Relaxed structures: amorphous SiO2/HfO2 with an oxide layer of 75% Mo and 25% Ga

Each slab has the added oxide between SiO2 below and HfO2 above. Learned potentials melted, quenched and relaxed it. DFT then relaxed only its middle, for up to 12 steps.

A slab (Ga2Hf24Mo6O117Si24), relaxed in r2SCAN:
173
Lattice="10.5 0 0 0 10.5 0 0 0 30" pbc="T T F"
O 4.976 3.59 5.144
O 7.311 4.863 5.196
O 5.118 6.359 5.204
O 5.819 0.955 5.345
O 6.064 8.851 5.256
O 8.697 2.614 5.45
O 8.28 0.032 5.477
O 0.345 1.408 5.523
O 3.318 1.573 5.622
Si 5.746 4.946 5.66
Si 4.845 2.131 5.896
Si 5.002 7.804 5.934
O 3.46 8.271 5.859
Si 6.719 10.214 5.881
Si 9.296 1.217 6.026
Si 8.514 4.124 6.008
O 9.864 5.05 5.953
Si 1.825 1.175 6.2
O 1.703 10.051 6.206
O 1.164 7.209 6.411
Si 2.095 8.552 6.686
Si 0.31 5.913 6.985
O 5.679 4.941 7.293
O 5.481 2.404 7.406
O 1.847 2.175 7.488
O 7.958 3.794 7.504
O 5.318 7.782 7.534
O 6.62 9.999 7.518
O 9.252 0.925 7.656
O 1.253 4.799 7.717
Si 6.4 3.652 7.977
O 9.771 6.56 8.011
O 2.117 8.838 8.284
Si 1.799 3.466 8.467
Si 5.643 9.071 8.467
O 8.858 8.914 8.685
O 4.357 10.012 8.785
Si 9.037 0.021 9.018
O 3.116 3.867 9.304
Si 9.238 7.406 9.286
O 0.57 3.096 9.432
Si 2.938 9.631 9.443
O 6.247 3.642 9.55
O 6.319 8.508 9.8
O 8.2 6.263 9.941
O 10.276 0.104 10.036
O 2.258 0.493 9.988
O 7.817 0.633 9.966
O 10.151 7.689 10.632
O 3.235 8.639 10.662
Si 3.162 4.535 10.798
O 3.548 6.091 10.778
Si 0.975 0.557 11.02
Si 0.406 3.428 10.99
Si 5.951 3.621 11.123
O 9.423 4.048 11.143
Si 8.367 5.283 11.26
Si 7.186 0.827 11.442
O 1.674 4.362 11.448
Si 6.413 8.622 11.412
O 4.399 3.79 11.549
Si 3.698 7.451 11.644
O 0.583 1.994 11.7
O 6.426 2.199 11.675
O 6.91 4.763 11.726
O 6.115 10.173 11.801
O 7.956 8.453 11.864
O 5.277 7.67 12.046
Si 9.377 7.669 12.108
O 1.343 10.187 12.275
O 8.953 6.154 12.475
O 8.331 0.826 12.676
O 2.771 7.476 12.947
Ga 1.48 8.704 13.217
O 10.268 8.184 13.306
Mo 8.515 0.762 14.507
O 2.168 4.204 14.459
O 6.999 7.861 14.47
O 9.88 10.338 14.795
O 6.477 2.59 14.939
O 2.125 9.419 14.881
O 7.237 10.354 15.259
O 8.989 2.357 15.434
O 3.871 2.037 15.803
Mo 2.577 3.481 15.909
Mo 6.354 8.322 15.93
O 4.755 9.525 16.057
O 1.039 2.284 16.18
O 4.311 4.303 16.293
O 5.215 6.981 16.333
Mo 5.579 2.659 16.367
Mo 2.966 9.472 16.395
Mo 9.928 2.467 17.029
O 2.477 8.005 17.237
O 7.569 8.065 17.172
O 2.377 0.38 17.259
O 1.953 4.45 17.265
O 6.226 1.366 17.391
O 6.372 4.12 17.427
Ga 5.036 5.581 17.481
O 9.219 3.882 17.743
O 9.153 1.135 17.813
O 3.718 5.864 18.824
O 0.894 2.508 18.943
O 3.592 2.565 19
O 6.229 6.164 18.969
O 8.768 6.161 19.1
O 6.239 9.501 19.079
O 8.754 9.502 19.14
O 3.56 9.562 19.128
Hf 7.458 0.631 19.222
Hf 7.556 4.487 19.198
O 1.17 6.079 19.249
O 1.065 9.539 19.195
Hf 2.356 4.293 19.347
Hf 2.417 0.776 19.367
Hf 7.649 7.846 19.39
Hf 2.299 7.851 19.383
O 6.8 2.577 19.496
O 9.124 4.15 20.529
O 9.067 0.983 20.56
Hf 5.035 2.559 20.596
Hf 4.963 6.042 20.639
Hf 10.193 6.066 20.595
Hf 4.947 9.529 20.622
Hf 10.173 9.578 20.607
Hf 10.308 2.538 20.685
O 3.878 0.856 20.829
O 3.862 4.295 20.824
O 3.788 7.708 20.782
O 9.091 7.81 20.91
O 6.366 0.674 21.038
O 6.414 4.503 21.008
O 1.151 0.849 21.061
O 1.154 4.231 21.058
O 1.085 7.833 21.086
O 6.353 7.777 21.053
O 5.23 2.558 22.736
O 10.481 2.554 22.735
O 5.233 6.051 22.73
O 10.48 6.056 22.73
O 5.23 9.567 22.728
O 10.479 9.566 22.727
O 2.506 2.556 22.934
O 7.756 2.553 22.924
O 7.754 6.049 22.931
O 2.503 6.053 22.928
O 2.503 9.557 22.924
O 7.753 9.552 22.928
Hf 1.387 0.806 23.219
Hf 6.637 0.803 23.216
Hf 1.389 4.303 23.222
Hf 6.638 4.299 23.221
Hf 1.39 7.806 23.215
Hf 6.643 7.801 23.218
Hf 3.974 2.554 24.322
Hf 9.221 2.55 24.317
Hf 9.226 6.05 24.316
Hf 3.975 6.053 24.313
Hf 3.974 9.558 24.312
Hf 9.226 9.555 24.313
O 0.012 0.802 24.692
O 2.821 0.803 24.745
O 5.263 0.806 24.69
O 8.07 0.803 24.742
O 0.013 4.305 24.69
O 2.825 4.307 24.748
O 5.265 4.305 24.694
O 8.073 4.298 24.746
O 0.018 7.807 24.684
O 2.828 7.806 24.736
O 5.267 7.807 24.683
O 8.079 7.801 24.742

A slab (Ga2Hf24Mo6O117Si24), relaxed in r2SCAN:
173
Lattice="10.5 0 0 0 10.5 0 0 0 31" pbc="T T F"
O 4.485 0.013 5.134
O 4.401 7.62 5.196
O 4.502 2.638 5.68
Si 3.951 9.093 5.733
O 2.312 8.982 5.774
O 3.802 5.15 5.876
Si 5.057 1.201 6.131
O 6.688 1.162 6.296
O 2.048 3.235 6.508
Si 3.596 3.694 6.524
Si 4.222 6.594 6.477
O 0.42 6.954 6.911
Si 1.615 8.083 6.983
O 10.227 4.294 7.133
O 8.996 0.065 7.183
O 5.656 6.439 7.219
O 4.698 9.013 7.196
O 8.428 6.353 7.409
O 2.917 7.122 7.392
Si 7.608 0.792 7.612
O 4.47 0.941 7.648
Si 0.862 3.185 7.608
Si 9.959 5.845 7.65
O 0.477 1.61 7.791
O 0.916 9.347 7.784
Si 10.395 0.1 8.045
O 4.059 3.789 8.072
Si 6.963 6.134 8.112
Si 5.059 10.08 8.344
O 6.933 4.547 8.402
O 8.03 2.126 8.483
O 6.671 10.283 8.511
O 1.39 3.783 9.035
Si 7.18 3.241 9.322
O 10.234 5.778 9.257
O 7.066 6.999 9.462
O 10.167 0.032 9.642
O 4.2 9.647 9.613
O 5.708 2.728 9.748
Si 4.277 3.494 9.662
Si 0.833 4.908 10.072
O 1.593 8.794 10.327
O 3.301 2.425 10.427
O 4.316 4.961 10.424
O 9.39 8.193 10.423
O 1.954 5.917 10.606
Si 0.065 9.289 10.588
O 7.949 3.438 10.74
Si 7.848 7.663 10.712
Si 3.153 9.124 10.733
O 6.886 8.931 11.048
O 3.751 7.671 11.203
Si 3.421 6.06 11.265
O 7.848 0.864 11.392
O 0.251 4.181 11.379
O 3.037 10.453 11.676
Si 3.019 1.584 11.802
O 7.945 6.633 11.939
Si 7.942 2.378 11.978
O 0.092 9.901 12.116
Si 7.186 10.077 12.13
O 1.518 2.008 12.284
Si 0.361 3.088 12.547
O 9.371 2.497 12.736
O 3.478 5.626 12.822
O 5.859 0.065 12.889
O 4.106 2.013 12.909
O 6.718 2.547 13.033
O 8.25 9.395 13.154
Si 5.52 1.53 13.547
Ga 8.229 6.965 13.659
Mo 10.077 9.559 13.839
O 0.651 3.818 13.996
O 9.749 7.863 14.323
O 8.591 5.259 14.4
Si 3.28 6.04 14.383
O 1.404 9.378 14.421
O 9.624 0.483 14.745
O 1.78 6.617 14.718
O 3.957 7.524 14.75
O 6.841 7.53 14.7
O 5.443 1.391 15.127
Mo 9.855 4.324 15.231
O 3.678 4.899 15.429
Mo 2.366 8.292 15.589
O 9.149 2.926 15.96
O 0.137 5.307 16.419
Mo 6.715 7.199 16.47
O 3.396 9.501 16.453
O 0.508 1.175 16.698
O 3.079 1.83 16.688
O 5.942 5.652 16.712
O 1.029 8.049 16.745
O 8.981 9.518 16.68
Mo 9.06 0.688 16.887
O 7.357 1.117 17.1
Hf 4.97 1.208 17.057
O 8.37 7.019 17.06
O 5.854 8.448 17.323
Hf 3.986 5.132 17.435
O 3.432 7.036 17.428
Mo 1.643 2.114 17.771
O 5.011 2.946 17.905
Hf 10.27 6.989 17.964
Ga 3.901 8.762 18.239
O 2.438 3.964 18.259
O 0.18 3.04 18.422
O 4.651 0.007 18.726
O 9.51 0.691 18.71
O 9.489 5.272 18.726
O 1.917 1.095 19.14
O 7.398 3.104 19.197
O 4.997 5.256 19.22
O 9.763 8.469 19.163
O 1.303 6.432 19.274
O 2.217 9.049 19.257
Hf 0.795 4.527 19.61
O 7.078 10.014 19.689
Hf 5.379 3.365 19.869
O 7.34 6.61 20.033
O 4.481 8.104 20.003
Hf 8.03 1.349 20.064
Hf 0.634 10.11 20.073
Hf 8.232 4.695 20.221
Hf 8.134 8.481 20.393
Hf 2.477 7.572 20.678
Hf 5.258 10.07 20.835
O 6.119 1.58 20.884
Hf 5.46 6.452 21.034
O 9.076 2.742 21.1
O 9.909 5.359 21.143
O 9.176 10.216 21.136
O 6.435 4.492 21.23
O 3.46 5.737 21.195
O 1.353 3.598 21.261
O 0.86 8.568 21.397
O 4.12 3.043 21.466
O 0.979 0.788 21.691
O 6.396 8.495 21.726
O 3.776 0.254 21.933
O 8.935 7.733 22.149
O 3.351 7.964 22.435
Hf 0.046 2.499 22.558
Hf 2.822 4.294 22.584
Hf 5.413 2.364 22.956
Hf 10.148 6.061 23.032
O 5.979 6.328 22.994
Hf 10.054 9.488 22.99
O 6.207 0.44 23.121
O 1.663 5.811 23.266
Hf 2.566 0.719 23.501
O 9.756 4.144 23.547
O 9.714 0.976 23.644
Hf 7.428 7.763 23.582
O 1.814 2.648 23.673
O 7.236 2.851 23.839
O 4.448 4.271 23.775
O 1.281 9.774 23.805
O 0.194 7.685 24.052
Hf 2.285 7.843 24.056
O 8.37 9.442 24.2
O 4.282 1.462 24.325
O 8.492 6.184 24.288
Hf 5.322 10.027 24.738
Hf 8.004 1.1 24.759
Hf 5.09 5.985 24.798
O 3.402 9.576 24.756
O 5.888 8.055 24.909
Hf 8.128 4.227 24.973
O 3.335 6.716 25.3
O 6.474 4.986 25.772
O 6.562 0.408 25.929
O 8.727 2.572 25.878

A slab (Ga2Hf24Mo6O117Si24), relaxed in r2SCAN:
173
Lattice="10.5 0 0 0 10.5 0 0 0 30" pbc="T T F"
O 0.985 2.749 5.078
O 1.237 5.369 5.205
O 4.037 5.784 5.276
O 2.299 7.861 5.43
O 2.121 0.061 5.452
O 10.129 0.573 5.453
O 9.185 4.072 5.66
Si 1.067 1.28 5.787
O 7.373 2.01 5.84
Si 0.334 4.105 5.775
O 6.572 4.59 5.764
Si 2.515 6.272 5.753
O 6.233 7.219 5.824
O 8.583 8.67 5.757
Si 5.492 5.781 6.09
Si 7.741 3.559 6.291
Si 1.964 9.177 6.327
O 6.373 9.893 6.297
Si 9.562 9.841 6.365
Si 7.108 8.425 6.456
Si 7.122 0.737 6.855
O 0.416 9.106 6.877
O 8.574 0.166 7.382
O 1.441 1.63 7.356
O 0.587 4.054 7.376
O 2.531 6.176 7.37
O 5.068 5.57 7.65
O 2.905 9.26 7.653
O 7.752 3.458 7.947
O 3.155 3.699 7.92
O 7.347 8.009 8.016
O 6.284 1.317 8.111
Si 1.657 3.068 8.092
Si 3.575 5.255 8.205
Si 6.938 2.547 8.989
Si 2.673 8.988 9.266
Si 7.578 7.528 9.55
O 1.242 3.06 9.628
O 1.372 8.053 9.621
O 5.886 3.554 9.701
O 3.412 5.598 9.751
O 9.182 7.504 9.835
O 4.129 8.398 9.779
O 6.862 6.107 9.979
O 8.075 2.115 10.062
O 2.46 10.354 10.175
O 0.515 5.654 10.276
Si 0.192 7.242 10.429
O 6.798 8.703 10.379
Si 6.317 4.757 10.744
Si 0.875 4.147 10.77
Si 5.279 8.879 10.865
Si 3.428 5.296 11.344
O 4.826 10.401 11.277
Si 8.571 2.913 11.395
O 10.064 3.531 11.457
O 7.537 4.144 11.622
Si 3.223 10.458 11.615
O 2.245 4.215 11.663
O 4.978 4.935 11.652
O 0.153 7.669 11.995
O 2.972 6.578 12.194
O 5.125 8.02 12.233
O 8.54 1.812 12.544
O 2.822 9.175 12.543
O 2.853 1.22 12.563
Si 3.669 7.83 12.935
O 6.912 6.279 13.086
Si 0.03 8.171 13.533
O 10.345 9.77 13.61
Hf 9.137 0.807 14.025
O 0.502 2.017 14.004
O 9.116 7.524 14.153
O 7.385 10.431 14.165
Mo 2.162 1.579 14.275
O 1.21 7.609 14.47
O 3.794 7.621 14.51
Mo 7.569 6.628 14.564
O 6.293 3.112 14.7
O 2.943 2.959 14.771
O 8.566 4.988 14.885
O 6.557 8.172 15.098
Si 6.38 9.802 15.215
O 4.872 10.323 15.444
O 8.769 2.193 15.482
Mo 7.607 3.562 15.641
O 2.031 0.489 15.78
O 2.417 5.508 15.925
O 6.5 5.665 15.918
Mo 2.471 7.173 15.883
O 9.341 9.411 16.581
O 6.889 10.339 16.746
O 4.095 7.509 17.081
Ga 5.8 6.767 17.171
O 1.358 7.7 17.159
O 7.222 3.316 17.376
Hf 4.893 0.193 17.494
O 7.397 7.772 17.495
O 3.602 1.767 17.627
Mo 1.853 0.737 17.71
O 0.691 2.094 17.747
Mo 8.2 9.328 17.824
O 3.249 9.75 18.118
O 0.785 9.954 18.185
O 8.428 0.638 18.859
O 9.892 6.325 18.922
O 5.717 9.339 18.932
O 5.42 6.468 18.967
O 5.675 1.356 19.059
Hf 0.541 7.895 19.196
Hf 7.503 2.491 19.256
O 2.322 3.899 19.283
Hf 4.085 8.056 19.29
O 9.124 8.802 19.335
O 2.352 6.989 19.361
O 9.136 3.626 19.62
O 2.203 1.288 19.668
Hf 0.601 2.843 19.735
Hf 4.059 2.759 19.667
O 5.993 3.766 19.738
Hf 9.422 5.502 20.633
Hf 2.309 5.446 20.727
Hf 5.685 5.502 20.728
O 0.655 9.464 20.698
Hf 5.781 0.033 20.751
O 3.855 9.522 20.767
Hf 9.148 10.411 20.768
O 3.975 4.315 21.043
Ga 2.22 10.404 20.983
O 0.12 1.54 21.137
O 7.487 1.589 21.12
O 0.61 4.325 21.08
O 7.553 6.209 21.073
O 4.121 6.861 21.147
O 4.232 1.588 21.228
O 0.478 6.839 21.157
O 7.425 9.52 21.164
O 2.245 0.37 22.834
O 5.754 0.374 22.832
O 9.255 0.373 22.828
O 2.243 5.622 22.836
O 5.752 5.627 22.832
O 9.25 5.626 22.838
O 2.248 2.894 23.034
O 5.75 2.898 23.024
O 9.249 2.901 23.026
O 2.258 8.147 23.031
O 9.26 8.148 23.03
O 5.757 8.15 23.022
Hf 0.497 1.78 23.317
Hf 4 1.783 23.319
Hf 7.502 1.782 23.313
Hf 0.507 7.031 23.324
Hf 4.007 7.033 23.317
Hf 7.506 7.033 23.318
Hf 2.249 4.365 24.419
Hf 5.752 4.367 24.413
Hf 9.249 4.366 24.419
Hf 2.258 9.616 24.419
Hf 5.76 9.616 24.414
Hf 9.26 9.619 24.415
O 0.501 0.405 24.789
O 4.003 0.407 24.787
O 7.511 0.407 24.783
O 0.495 3.214 24.846
O 4.003 3.218 24.844
O 7.498 3.216 24.842
O 0.501 5.655 24.796
O 3.999 5.657 24.785
O 7.498 5.659 24.791
O 4.013 8.466 24.846
O 7.506 8.466 24.844
O 0.511 8.463 24.851

A slab (Ga2Hf24Mo6O117Si24), relaxed in r2SCAN:
173
Lattice="10.5 0 0 0 10.5 0 0 0 30" pbc="T T F"
O 5.09 1.649 5.087
O 2.459 2.173 5.103
O 3.092 10.142 5.07
O 7.808 2.2 5.352
O 2.63 7.328 5.377
Si 3.602 1.123 5.573
O 6.095 4.151 5.614
O 10.441 2.784 5.667
O 9.418 0.23 5.831
Si 6.279 2.517 5.804
O 2.141 4.635 5.761
O 0.182 6.115 5.823
Si 3.26 8.761 5.92
Si 1.507 3.139 5.999
Si 9.194 1.832 6.129
O 4.846 8.746 6.144
Si 1.749 6.162 6.153
O 8.343 5.433 6.26
O 9.32 8.074 6.387
Si 6.777 5.261 6.604
O 6.265 6.781 6.559
O 7.219 9.412 6.682
Si 9.443 6.507 6.759
Si 8.832 9.543 6.783
Si 6.088 8.315 7.05
O 3.617 1.126 7.203
O 6.202 2.205 7.403
O 2.619 8.9 7.398
O 1.699 2.822 7.594
O 8.988 1.961 7.753
O 1.749 6.509 7.76
O 6.53 4.688 8.104
Si 3.077 2.262 8.23
O 4.138 3.494 8.331
O 9.324 9.931 8.282
O 9.465 6.393 8.39
Si 5.746 3.326 8.481
Si 2.61 7.685 8.472
O 5.972 8.357 8.682
O 3.969 6.852 8.786
Si 9.201 0.918 9.001
O 2.921 1.586 9.669
Si 5.157 7.402 9.725
O 2.128 8.46 9.8
O 10.391 1.59 9.935
O 6.101 2.823 9.956
Si 9.294 6.457 9.969
O 7.999 0.687 10.072
O 5.95 6.168 10.348
O 8.536 7.842 10.397
O 8.378 5.261 10.624
O 0.254 6.498 10.69
O 4.449 8.167 10.962
Si 2.944 8.729 11.191
Si 3.059 1.356 11.258
Si 6.986 5.579 11.439
Si 0.077 1.928 11.541
Si 5.864 2.742 11.55
O 3.179 10.276 11.552
Si 7.982 0.572 11.697
O 4.312 2.258 11.821
O 1.64 1.748 11.928
Si 8.293 8.082 11.996
O 6.302 4.24 12.088
O 9.473 0.95 12.248
O 6.844 1.618 12.193
O 10.282 3.408 12.176
Si 0.574 7.096 12.171
O 1.958 7.941 12.238
O 7.664 9.553 12.206
O 7.336 6.826 12.469
O 9.778 7.951 12.681
O 0.736 5.783 13.123
O 4.282 8.442 13.643
Mo 10.391 4.302 13.885
O 8.756 4.563 14.068
O 0.567 2.568 14.574
O 2.788 0.815 15.002
Mo 3.79 7.716 15.075
O 4.352 6.04 15.159
O 2.005 7.582 15.249
Mo 2.005 2.156 15.649
O 0.473 4.91 15.551
O 6.248 0.864 15.703
O 3.175 3.506 15.654
O 0.108 10.27 16.162
Ga 1.181 6.324 16.413
O 5.871 3.588 16.461
O 4.61 8.566 16.5
Hf 4.3 4.784 16.91
Mo 6.1 1.887 17.03
O 10.391 7.517 16.996
O 1.744 1.877 17.408
O 2.503 5.713 17.532
O 5.508 6.336 17.482
Mo 0.343 9.211 17.46
O 2.074 9.16 17.836
O 4.545 1.527 17.913
O 7.64 1.832 17.936
O 7.143 8.732 17.855
Mo 5.544 8.073 18.083
O 3.998 4.015 18.824
O 9.907 9.793 18.936
Hf 2.905 2.084 19.131
O 4.817 9.504 19.052
O 4.028 7.196 19.433
O 9.21 3.817 19.597
O 1.629 3.631 19.65
O 6.711 3.716 19.702
Hf 2.653 5.465 19.722
O 9.134 7.079 19.66
O 1.488 7.219 19.679
O 6.607 7.218 19.701
O 2.039 0.331 19.812
Ga 7.943 2.141 19.809
O 7.183 0.247 19.899
Hf 2.778 8.874 19.88
Hf 8.075 8.887 19.932
Hf 8.063 5.384 20.111
O 4.297 1.852 20.674
O 9.489 1.684 20.787
Hf 0.345 0.229 21.103
Hf 5.567 0.163 21.1
Hf 0.136 3.603 21.075
Hf 5.346 3.615 21.105
Hf 0.069 7.173 21.149
O 4.149 5.335 21.163
Hf 5.246 7.155 21.205
O 9.491 9.033 21.342
O 4.191 8.984 21.385
O 1.441 5.419 21.492
O 9.436 5.401 21.539
O 1.496 8.915 21.549
O 6.663 1.976 21.641
O 6.667 5.458 21.626
O 6.731 8.87 21.586
O 1.342 1.962 21.672
O 0.301 0.185 23.24
O 0.296 3.68 23.24
O 0.298 7.182 23.242
O 5.55 0.18 23.252
O 5.546 3.675 23.254
O 5.547 7.171 23.253
O 2.83 0.179 23.436
O 8.078 0.177 23.445
O 2.826 3.684 23.438
O 2.828 7.182 23.438
O 8.076 7.177 23.448
O 8.073 3.675 23.453
Hf 1.712 1.931 23.719
Hf 6.961 1.925 23.74
Hf 1.711 5.432 23.721
Hf 6.961 5.426 23.74
Hf 1.713 8.932 23.722
Hf 6.965 8.927 23.735
Hf 4.296 0.178 24.832
Hf 9.554 0.178 24.831
Hf 4.295 3.679 24.834
Hf 9.553 3.676 24.832
Hf 4.295 7.178 24.834
Hf 9.552 7.178 24.832
O 0.349 1.931 25.197
O 3.149 1.93 25.248
O 5.591 1.925 25.212
O 0.347 5.429 25.198
O 5.592 5.423 25.212
O 0.347 8.933 25.197
O 5.591 8.927 25.203
O 8.406 1.925 25.265
O 3.149 5.432 25.253
O 8.407 5.429 25.262
O 3.148 8.93 25.256
O 8.405 8.929 25.262

A slab (Ga2Hf24Mo6O117Si24), relaxed in r2SCAN:
173
Lattice="10.5 0 0 0 10.5 0 0 0 30" pbc="T T F"
O 4.387 8.602 5.098
O 2.157 7.042 5.238
O 7.006 9.18 5.263
O 1.742 9.541 5.316
O 4.971 0.527 5.509
O 9.665 8.575 5.526
Si 2.89 8.423 5.674
Si 5.517 9.542 5.815
O 10.315 5.756 5.918
O 10.125 0.453 6.046
O 5.868 2.868 5.953
O 2.182 4.626 5.978
O 7.888 6.806 6.022
O 8.047 4.34 6.123
Si 8.16 8.385 6.097
Si 0.329 9.527 6.136
Si 1.388 6 6.216
O 3.144 2.26 6.261
Si 4.702 1.822 6.42
O 0.4 2.81 6.437
Si 8.85 5.644 6.587
Si 1.938 3.24 6.741
Si 7.188 3.207 6.845
Si 9.874 1.693 7.018
O 8.286 2.009 7
O 3.113 8.473 7.291
O 5.635 9.435 7.428
O 1.496 6.551 7.747
O 8.072 8.752 7.691
O 0.643 9.047 7.674
O 4.987 1.571 8.012
O 8.966 5.626 8.21
Si 1.843 8.073 8.215
O 1.97 3.516 8.326
O 6.578 3.609 8.314
O 10.328 1.296 8.503
Si 6.776 9.222 8.555
Si 5.473 2.723 9.081
O 7.241 10.468 9.428
O 4.287 3.744 9.451
O 6.127 8.079 9.564
Si 9.018 6.083 9.738
O 2.086 8.292 9.737
Si 2.736 3.491 9.817
Si 10.228 1.521 10.075
O 9.548 7.588 10.204
O 6.092 2.064 10.409
O 10.038 5.105 10.444
O 8.715 1.817 10.49
O 7.622 5.824 10.538
Si 7.325 1.032 10.642
O 0.511 2.796 10.63
O 0.453 0.21 10.665
O 2.107 4.706 10.695
O 2.899 2.299 11.025
Si 5.352 8.046 11.004
Si 0.621 4.292 11.246
O 3.926 7.216 11.178
Si 2.448 7.872 11.235
O 4.982 9.542 11.391
O 1.136 7.031 11.767
Si 10.109 7.665 11.758
O 2.351 9.286 12.046
O 7.338 0.422 12.119
Si 7.524 6.304 12.08
O 6.349 7.404 12.143
Si 0.988 10.169 12.076
O 10.295 9.117 12.493
O 8.965 6.873 12.615
Ga 5.745 10.413 12.739
O 4.694 1.502 12.765
O 0.373 4.366 12.826
Mo 2.997 1.991 12.937
O 1.385 0.983 12.957
O 7.148 5.043 13.057
O 2.783 3.662 13.446
O 1.43 6.756 14.467
O 5.567 10.013 14.489
Mo 6.3 4.505 14.612
Hf 1.269 4.777 14.562
O 6.05 2.758 14.708
O 4.807 5.254 14.71
O 3.202 1.51 14.796
O 4.025 7.814 14.914
O 1.714 9.583 15.022
Mo 1.017 8.153 15.536
O 9.689 8.35 15.491
Hf 4.954 1.163 15.59
O 7.08 8.066 15.605
O 10.149 4.707 15.737
Mo 5.201 8.491 15.911
O 7.243 5.028 16.028
O 7.277 0.717 16.075
O 2.359 4.571 16.249
Si 8.405 8.158 16.505
O 4.568 9.95 16.752
O 10.04 0.706 17.16
Hf 8.931 4.793 17.199
O 1.496 7.805 17.201
O 5.056 2.103 17.329
O 8.445 2.812 17.309
Mo 8.275 1.04 17.426
O 5.155 7.39 17.361
O 8.737 6.875 17.485
O 8.439 9.328 17.628
O 1.322 2.372 17.87
Hf 1.925 4.274 18.063
O 10.429 4.693 18.659
Mo 0.646 0.955 18.825
O 7.315 0.982 19.021
O 6.796 4.049 19.007
O 0.314 9.526 18.977
Hf 5.37 2.654 19.124
O 3.598 3.712 19.116
O 2.478 6.085 19.229
Ga 5.189 7.794 19.172
O 3.645 8.835 19.204
Hf 1.743 8.033 19.331
Hf 8.906 8.213 19.433
O 6.792 8.666 19.389
O 2.185 0.875 19.791
O 9.965 1.627 19.813
O 0.106 7.132 20.097
O 8.291 6.413 20.168
O 5.154 6.314 20.273
O 5.107 1.05 20.368
Hf 3.525 5.047 20.676
Hf 6.912 5.098 20.671
Hf 10.242 5.207 20.669
Hf 3.518 10.222 20.745
Hf 6.789 10.235 20.661
O 1.59 4.319 21.077
O 1.971 8.924 21.148
O 8.589 9.321 21.059
O 5.183 3.867 21.163
O 8.667 4.057 21.185
O 5.193 9.137 21.262
O 3.423 5.154 22.822
O 6.925 5.15 22.821
O 10.423 5.153 22.82
O 3.43 10.399 22.817
O 6.925 10.402 22.819
O 10.431 10.404 22.816
O 3.426 2.625 23.007
O 6.922 2.625 23.012
O 10.424 2.627 23.014
O 3.424 7.874 23.018
O 6.928 7.872 23.009
O 10.421 7.876 23.015
Hf 1.675 3.743 23.3
Hf 5.173 3.744 23.302
Hf 8.672 3.742 23.302
Hf 1.673 8.99 23.3
Hf 5.177 8.99 23.301
Hf 8.674 8.992 23.3
Hf 3.427 1.155 24.399
Hf 6.923 1.157 24.403
Hf 10.426 1.155 24.401
Hf 3.421 6.404 24.407
Hf 6.924 6.406 24.404
Hf 10.419 6.405 24.406
O 1.678 2.301 24.824
O 5.172 2.305 24.83
O 8.672 2.305 24.829
O 1.672 5.109 24.776
O 5.171 5.112 24.777
O 8.672 5.112 24.776
O 1.668 7.551 24.83
O 5.177 7.553 24.828
O 8.67 7.557 24.835
O 1.679 10.359 24.771
O 5.178 10.362 24.773
O 8.678 10.365 24.768
